Relaxed structures from a DFT study of an N dangling bond (backed by three Ga) near the interface of Si3N4 on the polar faces of GaN

They can include metastable forms and reference structures, such as a clean host or a free molecule. Learned potentials proposed many of the starting structures, and made any amorphous part.

A periodic cell (Ga150H41N292Si100, charge -1), relaxed in HSE06:
583
Lattice="11.0371 11.4701 0 -11.9201 11.4701 0 -0.2932 -0.2245 23.9293" pbc="T T T"
H -4.226 10.301 0.027
H 7.268 10.268 0.024
N -1.756 12.701 0.446
N 9.722 12.706 0.441
N 0.033 6.63 0.538
N -0.406 18.09 0.536
N -2.292 4.402 0.683
N -2.735 15.874 0.684
N 0.766 3.567 0.835
N 2.171 8.858 0.841
N -0.936 9.636 0.794
N -7.165 11.089 0.78
N 4.305 11.09 0.775
N -4.92 13.436 0.821
N 6.556 13.435 0.817
N -8.073 14.185 0.841
N 3.399 14.185 0.838
N 0.321 15.038 0.835
N 5.693 16.45 0.764
N -5.782 16.453 0.763
N 1.737 20.329 0.843
N -1.346 21.109 0.811
N 3.061 5.776 0.889
N -3.169 7.355 0.932
N -6.208 8.079 0.906
N 5.274 8.08 0.906
N -10.218 11.907 0.876
N 1.248 11.904 0.864
N 2.616 17.249 0.89
N -3.605 18.832 0.931
N -4.055 10.402 1.015
N 7.431 10.399 1.009
Ga 9.297 10.899 1.262
Ga -2.243 10.973 1.323
Ga 8.31 13.948 1.251
Ga -3.177 13.977 1.256
Ga -1.765 19.391 1.309
Ga 0.406 1.667 1.358
Ga -0.525 4.869 1.414
Ga 4.761 6.264 1.419
Ga 1.785 7.029 1.367
Ga -1.34 7.839 1.353
Ga 0.846 10.184 1.398
Ga 6.11 11.732 1.443
Ga -0.034 13.156 1.361
Ga -6.223 14.647 1.411
Ga 5.254 14.64 1.41
Ga -0.966 16.365 1.412
Ga 4.312 17.733 1.42
Ga 1.336 18.51 1.363
Ga 0.348 21.642 1.36
Ga 2.585 4.08 1.467
Ga -3.628 5.556 1.458
Ga -7.566 9.339 1.499
Ga 3.926 9.339 1.494
Ga -5.387 11.741 1.453
Ga -8.541 12.369 1.466
Ga 2.94 12.372 1.455
Ga 2.141 15.557 1.467
Ga -4.062 17.048 1.455
Ga -4.476 8.614 1.566
Ga 7.018 8.616 1.569
N 0.356 1.744 3.342
N -2.679 2.507 3.272
N -0.509 4.834 3.337
N -1.369 7.846 3.316
N -2.255 10.939 3.303
N 9.21 10.946 3.308
N -0.084 13.212 3.34
N -3.119 13.976 3.275
N -0.948 16.3 3.337
N -1.816 19.3 3.326
N 2.572 4.001 3.411
N -3.6 5.549 3.381
N 4.818 6.317 3.391
N 1.693 7.09 3.355
N -7.559 9.364 3.42
N 3.912 9.364 3.415
N 0.817 10.123 3.37
N -5.381 11.666 3.407
N 6.092 11.664 3.401
N -8.432 12.423 3.416
N 3.037 12.418 3.408
N -6.262 14.734 3.373
N 5.215 14.731 3.372
N 2.131 15.47 3.411
N -4.044 17.019 3.38
N 4.379 17.786 3.392
N 1.254 18.56 3.357
N 0.398 21.602 3.388
N -4.47 8.612 3.47
N 7.005 8.612 3.474
Ga -1.385 21.117 3.927
Ga 0.803 3.505 3.996
Ga -2.264 4.264 3.98
Ga 3.028 5.805 3.978
Ga -0.049 6.599 4.017
Ga -3.124 7.332 4.019
Ga 2.127 8.861 4.023
Ga -0.945 9.646 3.979
Ga -4.019 10.427 4.011
Ga 7.469 10.43 4.004
Ga -10.233 11.918 3.98
Ga 1.244 11.923 3.985
Ga -1.826 12.709 3.993
Ga 9.65 12.695 3.986
Ga -4.904 13.468 3.956
Ga 6.576 13.462 3.951
Ga -8.014 14.206 4.031
Ga 3.462 14.205 4.028
Ga 0.361 14.983 3.996
Ga -2.705 15.743 3.978
Ga -5.811 16.502 4.02
Ga 5.664 16.498 4.021
Ga 2.582 17.28 3.977
Ga -0.497 18.078 4.013
Ga -3.556 18.807 4.015
Ga 1.681 20.337 4.022
Ga -6.246 8.084 4.061
Ga 5.237 8.084 4.058
Ga -7.131 11.156 4.061
Ga 4.35 11.157 4.055
N -2.261 4.274 5.935
N 3.024 5.805 5.948
N -0.949 9.646 5.94
N -4.91 13.457 5.933
N 6.568 13.456 5.929
N -2.702 15.744 5.935
N 2.584 17.273 5.948
N -1.389 21.116 5.926
N -1.383 1.225 5.96
N 0.811 3.512 5.956
N -5.36 5.031 5.965
N -0.064 6.582 5.965
N -3.132 7.342 5.962
N -6.247 8.093 5.997
N 5.227 8.094 5.995
N -9.341 8.87 5.978
N 2.132 8.874 5.973
N -4.021 10.413 5.964
N 7.453 10.413 5.965
N -7.131 11.158 6.007
N 4.345 11.158 6.001
N -10.227 11.932 5.966
N 1.248 11.927 5.962
N -1.825 12.692 5.959
N -8.014 14.214 5.983
N 3.463 14.211 5.98
N 0.369 14.979 5.955
N -5.802 16.502 5.965
N -0.503 18.049 5.968
N -3.578 18.812 5.965
Ga 0.382 1.73 6.619
Ga -2.713 2.489 6.582
Ga 2.579 4.023 6.597
Ga -0.497 4.786 6.59
Ga -3.592 5.55 6.564
Ga 4.786 6.299 6.598
Ga 1.715 7.083 6.593
Ga -1.373 7.876 6.602
Ga -4.472 8.623 6.578
Ga 7.007 8.624 6.574
Ga -7.582 9.369 6.614
Ga 3.898 9.37 6.611
Ga -10.672 10.149 6.603
Ga 0.811 10.15 6.618
Ga -2.26 10.911 6.612
Ga 9.223 10.906 6.597
Ga -5.358 11.679 6.6
Ga 6.123 11.677 6.596
Ga -8.473 12.435 6.62
Ga 3.008 12.434 6.619
Ga -0.059 13.202 6.621
Ga -3.155 13.964 6.584
Ga -6.243 14.714 6.591
Ga 5.236 14.711 6.589
Ga 2.138 15.494 6.596
Ga -0.938 16.26 6.589
Ga -4.033 17.024 6.564
Ga 4.344 17.767 6.598
Ga 1.273 18.554 6.591
Ga -1.813 19.352 6.589
N -2.72 2.497 8.539
N -0.486 4.79 8.545
N -3.597 5.564 8.504
N -6.689 6.287 8.548
N 4.789 6.287 8.548
N 1.718 7.087 8.537
N -4.48 8.626 8.525
N 6.996 8.626 8.523
N -3.16 13.966 8.539
N -6.251 14.706 8.546
N 5.227 14.706 8.544
N -0.927 16.259 8.545
N -4.039 17.033 8.504
N 1.277 18.556 8.538
N -1.81 19.373 8.549
N 0.39 1.728 8.597
N 2.579 4.019 8.559
N -1.369 7.902 8.554
N -7.583 9.355 8.556
N 3.893 9.355 8.553
N -10.661 10.147 8.586
N 0.817 10.146 8.591
N -2.263 10.908 8.574
N 9.215 10.908 8.569
N -5.369 11.664 8.564
N 6.107 11.664 8.562
N -8.471 12.436 8.579
N 3.006 12.435 8.577
N -0.051 13.197 8.596
N 2.137 15.488 8.558
Ga -2.273 4.298 9.127
Ga -0.053 6.599 9.139
Ga -3.143 7.352 9.122
Ga -6.243 8.08 9.141
Ga 5.236 8.08 9.139
Ga -2.714 15.77 9.127
Ga -0.495 18.071 9.135
Ga -3.583 18.824 9.117
Ga -1.391 1.225 9.188
Ga 0.835 3.513 9.237
Ga -5.35 5.015 9.156
Ga 3.015 5.798 9.199
Ga -9.346 8.859 9.216
Ga 2.135 8.857 9.22
Ga -4.034 10.396 9.189
Ga 7.446 10.396 9.184
Ga -7.158 11.14 9.176
Ga 4.322 11.14 9.175
Ga -1.832 12.698 9.193
Ga -4.926 13.449 9.187
Ga 6.553 13.448 9.186
Ga -8.022 14.219 9.214
Ga 3.457 14.22 9.213
Ga 0.393 14.985 9.238
Ga -5.79 16.486 9.156
Ga 2.573 17.269 9.198
Ga -0.931 9.677 9.283
Ga -10.213 11.909 9.274
Ga 1.266 11.911 9.278
Ga -1.372 21.147 9.274
N -3.134 7.374 11.038
N -3.576 18.844 11.035
N -1.415 1.241 11.132
N -2.279 4.337 11.054
N -5.336 4.98 11.109
N 3.006 5.801 11.146
N -0.06 6.632 11.06
N -6.231 8.042 11.079
N 5.246 8.042 11.078
N -7.197 11.088 11.114
N 4.281 11.088 11.113
N -1.856 12.711 11.135
N -2.72 15.807 11.053
N -5.777 16.451 11.11
N 2.565 17.271 11.146
N -0.501 18.103 11.058
N 0.83 3.528 11.236
N -9.333 8.831 11.178
N 2.145 8.83 11.179
N -4.049 10.391 11.162
N 7.429 10.391 11.159
N -4.926 13.43 11.157
N 6.552 13.43 11.156
N -8.023 14.225 11.171
N 3.455 14.225 11.17
N 0.389 14.997 11.236
N -0.925 9.739 11.319
N -10.202 11.894 11.258
N 1.276 11.894 11.26
N -1.366 21.209 11.316
Ga -2.704 2.561 11.696
Ga -0.517 4.864 11.652
Ga -3.606 5.618 11.715
Ga -6.68 6.246 11.707
Ga 4.799 6.246 11.707
Ga -1.388 7.893 11.734
Ga -4.48 8.582 11.706
Ga 6.999 8.582 11.703
Ga -7.548 9.276 11.745
Ga 3.932 9.276 11.746
Ga -5.443 11.626 11.718
Ga 6.036 11.625 11.716
Ga -3.145 14.032 11.697
Ga -0.958 16.336 11.65
Ga -4.047 17.09 11.714
Ga -1.829 19.364 11.73
Ga 0.354 1.71 11.841
Ga 1.674 7.05 11.817
Ga -0.087 13.181 11.844
Ga -6.253 14.685 11.773
Ga 5.225 14.684 11.773
Ga 1.232 18.521 11.815
Ga 2.606 4.05 11.921
Ga -2.35 10.999 11.861
Ga 9.129 10.998 11.856
Ga -8.431 12.429 11.857
Ga 3.049 12.429 11.858
Ga 2.164 15.521 11.921
Ga -10.55 10.103 12.004
Ga 0.929 10.102 12.005
H 0.214 1.521 13.386
H -8.177 12.579 13.442
H 3.298 12.579 13.443
H -0.227 12.989 13.388
N -2.532 2.946 13.549
N -2.973 14.417 13.55
N -0.681 5.192 13.587
N -3.393 5.766 13.632
N -6.463 6.088 13.604
N 5.014 6.088 13.604
N -1.487 7.808 13.631
N -4.498 8.268 13.596
N 6.979 8.268 13.593
N -5.812 11.479 13.553
N 5.665 11.48 13.552
N -1.123 16.664 13.586
N -3.836 17.238 13.631
N -1.929 19.28 13.628
N 1.395 7.128 13.74
N -7.424 8.669 13.742
N 4.055 8.669 13.742
N 0.953 18.598 13.739
N 2.947 4.272 13.801
N 2.505 15.744 13.8
N -2.895 11.467 13.94
N 8.583 11.466 13.94
N -6.346 14.594 13.874
N 5.133 14.595 13.874
H -0.016 4.529 14.009
N -9.915 9.81 13.961
N 1.564 9.81 13.96
H -0.458 16.001 14.008
Si -2.322 4.566 14.078
H -7.216 9.602 14.125
H 4.262 9.602 14.126
H -5.376 14.848 14.092
H 6.102 14.849 14.092
Si -2.764 16.038 14.077
Si -3.081 7.406 14.151
Si -5.987 7.598 14.194
Si 5.492 7.598 14.194
Si -3.523 18.878 14.15
Si -0.223 6.829 14.265
Si -0.665 18.302 14.264
Si -7.371 16.108 14.361
Si 4.107 16.109 14.361
H 0.456 2.648 14.466
Si 2.379 8.333 14.482
H -2.156 10.973 14.489
H 9.321 10.971 14.488
H 0.015 14.122 14.462
Si 1.938 19.804 14.481
Si -4.518 11.179 14.625
Si 6.959 11.178 14.623
Si -6.313 12.803 14.587
Si 5.167 12.804 14.586
Si -3.079 13.184 14.714
Si 8.4 13.182 14.714
N 0.555 3.393 15.158
N 0.114 14.866 15.155
Si 2.176 3.906 15.273
Si -10.583 10.591 15.258
Si 0.897 10.593 15.256
N -4.658 12.843 15.289
N 6.82 12.843 15.287
Si 1.733 15.381 15.273
N -10.398 12.267 15.512
N 1.082 12.269 15.511
N -2.27 4.319 15.743
N -0.804 10.644 15.678
N -2.712 15.79 15.742
N -1.247 22.112 15.682
N -8.555 14.206 15.847
N 2.923 14.21 15.847
N -1.374 1.832 15.908
N -5.788 7.643 15.905
N 5.69 7.643 15.904
N -3.014 7.849 15.858
N -4.89 10.171 15.927
N 6.586 10.17 15.925
N -7.261 11.933 15.904
N 4.217 11.935 15.904
N -1.814 13.303 15.907
N -3.456 19.321 15.856
N -0.395 6.778 16.014
N -0.836 18.252 16.012
N -7.223 16.295 16.091
N 4.255 16.298 16.091
Si -0.862 3.454 16.173
N -8.675 8.037 16.17
N 2.802 8.036 16.17
Si -1.303 14.927 16.171
Si -0.098 0.797 16.288
Si -0.538 12.27 16.284
Si -8.899 12.644 16.281
Si 2.581 12.648 16.281
H -2.432 5.104 16.358
N 1.946 5.25 16.404
Si -4.444 8.583 16.438
Si 7.034 8.583 16.439
H -2.872 16.575 16.357
N 1.501 16.723 16.405
Si -1.676 7.575 16.898
Si -7.104 7.925 16.9
Si 4.375 7.923 16.901
N -10.192 10.019 16.896
N 1.287 10.021 16.894
Si -6.207 10.863 16.919
Si 5.271 10.863 16.918
Si -2.119 19.047 16.898
Si -7.392 14.804 16.985
Si 4.085 14.808 16.985
H -5.51 13.516 17.068
H 5.965 13.518 17.066
Si 3.44 5.388 17.207
Si 0.489 5.744 17.155
Si 2.996 16.862 17.206
Si 0.044 17.219 17.158
Si -0.364 10.193 17.298
Si -0.806 21.662 17.304
N -7.235 9.574 17.52
N 4.242 9.574 17.519
N -0.412 4.208 17.614
Si -8.969 9.158 17.601
Si 2.51 9.158 17.597
N -0.853 15.679 17.611
N -6.238 13.818 17.719
N 5.238 13.821 17.718
H -4.668 6.045 17.844
H -5.102 17.501 17.812
N -1.179 8.908 17.934
N -9.331 12.821 17.926
N 2.146 12.827 17.925
N -1.622 20.378 17.936
N -0.144 0.309 18.006
N -0.585 11.779 18.003
N -2.079 6.425 18.091
N 4.06 6.694 18.101
N -2.52 17.895 18.088
N 3.619 18.166 18.1
N 3.494 3.996 18.203
N -4.398 8.765 18.152
N 7.079 8.765 18.151
N -5.08 11.587 18.175
N 6.397 11.589 18.17
N 3.051 15.472 18.204
H -9.877 12.081 18.338
H 1.603 12.085 18.339
N 0.601 6.743 18.585
N 0.153 18.217 18.589
H -3.19 13.61 18.702
H 8.296 13.606 18.693
Si -3.549 5.986 18.8
Si -3.995 17.45 18.782
Si -4.114 10.358 18.877
Si 7.361 10.359 18.877
Si -9.243 14.191 18.944
Si 2.23 14.198 18.942
Si -1.861 15.357 19.049
N -1.823 2.202 19.12
Si -1.415 3.883 19.054
N -2.267 13.674 19.117
Si -6.025 12.745 19.155
Si 5.453 12.744 19.151
N -3.122 4.421 19.342
N -9.367 8.841 19.331
N 2.106 8.842 19.329
N -3.568 15.887 19.33
Si -1.11 0.677 19.43
Si -0.91 6.507 19.376
Si -1.554 12.151 19.421
Si -1.361 17.984 19.383
N -2.503 10.669 19.494
N 8.972 10.668 19.494
Si -1.374 9.293 19.635
Si -1.821 20.761 19.637
Si -4.977 8.12 19.718
Si 6.501 8.12 19.723
Si 4.277 6.272 19.824
Si 3.83 17.745 19.823
Si 1.602 7.261 19.935
N 4.528 11.402 19.946
Si 1.153 18.734 19.94
N 1.307 3.025 19.971
N -6.94 11.396 19.954
N 0.857 14.499 19.967
N -0.545 4.973 20.075
N -8.092 13.75 20.114
N 3.375 13.76 20.119
N -0.993 16.444 20.072
N -3.98 6.855 20.248
N -6.498 16.364 20.174
N 4.983 16.371 20.176
N -4.432 18.308 20.228
N 2.563 5.857 20.267
N -1.584 7.769 20.315
N -6.584 7.921 20.268
N 4.892 7.92 20.268
N -4.838 9.748 20.316
N 6.626 9.756 20.308
N 2.118 17.33 20.266
N -2.046 19.243 20.321
Si -4.368 4.041 20.44
N -5.518 13.946 20.363
N 5.954 13.947 20.36
Si -4.81 15.516 20.437
N -9.778 11.786 20.505
N 1.693 11.789 20.499
Si 1.128 4.651 20.615
N -0.029 9.887 20.581
Si -9.762 10.06 20.572
Si 1.715 10.062 20.57
Si 0.678 16.127 20.613
N -0.466 21.356 20.562
Si -6.697 9.736 20.801
Si 4.776 9.739 20.797
Si -8.145 12.191 20.804
Si 3.327 12.199 20.799
Si -7.021 14.826 20.761
Si 4.454 14.832 20.758
N -0.486 0.928 21.14
Si 1.131 1.592 21.058
H -0.386 10.7 21.096
N -0.93 12.4 21.138
Si 0.688 13.071 21.054
H -0.834 22.127 21.13
Si -2.786 7.366 21.47
N 0.694 7.357 21.545
H 0.149 8.216 21.496
Si -3.251 18.824 21.472
N 0.245 18.828 21.541
H -0.295 19.692 21.511
N -8.337 9.886 21.664
N 3.131 9.888 21.661
Si -4.217 10.086 21.916
Si 7.244 10.072 21.918
N -4.114 4.296 22.174
N -3.548 11.742 22.155
N 7.93 11.727 22.154
N -4.558 15.768 22.173
N 0.774 4.824 22.322
N -3.279 8.736 22.319
N 8.095 8.68 22.31
N 0.327 16.298 22.318
N -1.933 6.02 22.359
N -5.948 10.142 22.399
N 5.515 10.15 22.392
N -7.401 15.094 22.416
N 4.077 15.098 22.415
N -2.378 17.485 22.355
Si -1.668 1.236 22.521
N 1.678 2.299 22.538
N -1.354 3.025 22.519
H -4.349 12.284 22.493
H 7.131 12.271 22.494
N -7.843 12.402 22.477
N 3.625 12.405 22.473
Si -2.111 12.723 22.51
N 1.232 13.771 22.537
N -1.799 14.496 22.525
H -5.985 6.11 22.564
H 5.481 6.108 22.56
Si -0.168 6.228 22.644
Si -0.614 17.708 22.653
Si -2.505 4.385 22.839
Si -2.951 15.863 22.84
Si -6.133 16.185 22.943
Si 5.347 16.184 22.944
Si 0.378 3.345 23.044
Si -7.425 10.823 22.961
Si 4.046 10.826 22.956
Si 2.984 13.873 23.047
Si -0.064 14.823 23.044
Si -8.492 13.868 23.052
H -1.297 9.397 23.705
H -6.464 7.909 23.819
H 5.03 7.91 23.819
H 1.932 8.637 23.751
H 1.49 20.106 23.753
H -3.513 7.287 23.853
H -3.96 18.785 23.853
